Relaxed surfaces of TeZr3O8 (P21/c)

Miller indices refer to the conventional cell with roughly a = 21.6 Å, b = 5.3 Å, c = 5.4 Å, beta = 99.2°. A slab's termination, or an adsorbate's site, needn't be the most stable one. Unless it was free, the lattice is the bulk crystal's, which may come from another functional.

A (100) slab (32 O, 4 Te and 12 Zr atoms), relaxed in r2SCAN:
48
Lattice="5.2078 0 0 0 5.3808 0 0 0 34.122" pbc="T T F"
O 0.974 0.559 7.537
O 1.63 3.249 7.537
Te 0.047 2.26 8.021
Te 2.557 4.95 8.021
O 3.382 1.179 9.095
O 4.43 3.869 9.095
O 0.743 2.028 9.836
O 1.861 4.718 9.836
Zr 2.436 1.237 10.845
Zr 0.168 3.927 10.845
O 3.866 2.545 11.744
O 3.945 5.236 11.744
O 1.272 0.012 12.211
O 1.331 2.702 12.211
Zr 5.005 1.303 13.119
Zr 2.807 3.993 13.119
O 3.514 0.364 14.189
O 4.298 3.054 14.189
O 0.914 1.343 14.85
O 1.69 4.033 14.85
Zr 2.39 0.403 15.921
Zr 0.214 3.093 15.921
O 3.873 1.684 16.809
O 3.939 4.375 16.809
O 1.335 1.86 17.313
O 1.269 4.55 17.313
Zr 4.994 0.451 18.201
Zr 2.818 3.141 18.201
O 4.294 2.201 19.272
O 3.518 4.892 19.272
O 0.91 0.49 19.933
O 1.694 3.18 19.933
Zr 0.203 2.242 21.003
Zr 2.401 4.932 21.003
O 3.876 0.842 21.911
O 3.935 3.532 21.911
O 1.341 0.999 22.378
O 1.262 3.689 22.378
Zr 2.772 2.307 23.277
Zr 5.04 4.998 23.277
O 4.465 1.517 24.286
O 3.347 4.207 24.286
O 1.826 2.366 25.027
O 0.778 5.056 25.027
Te 5.161 1.285 26.101
Te 2.651 3.975 26.101
O 3.577 0.295 26.585
O 4.234 2.985 26.585
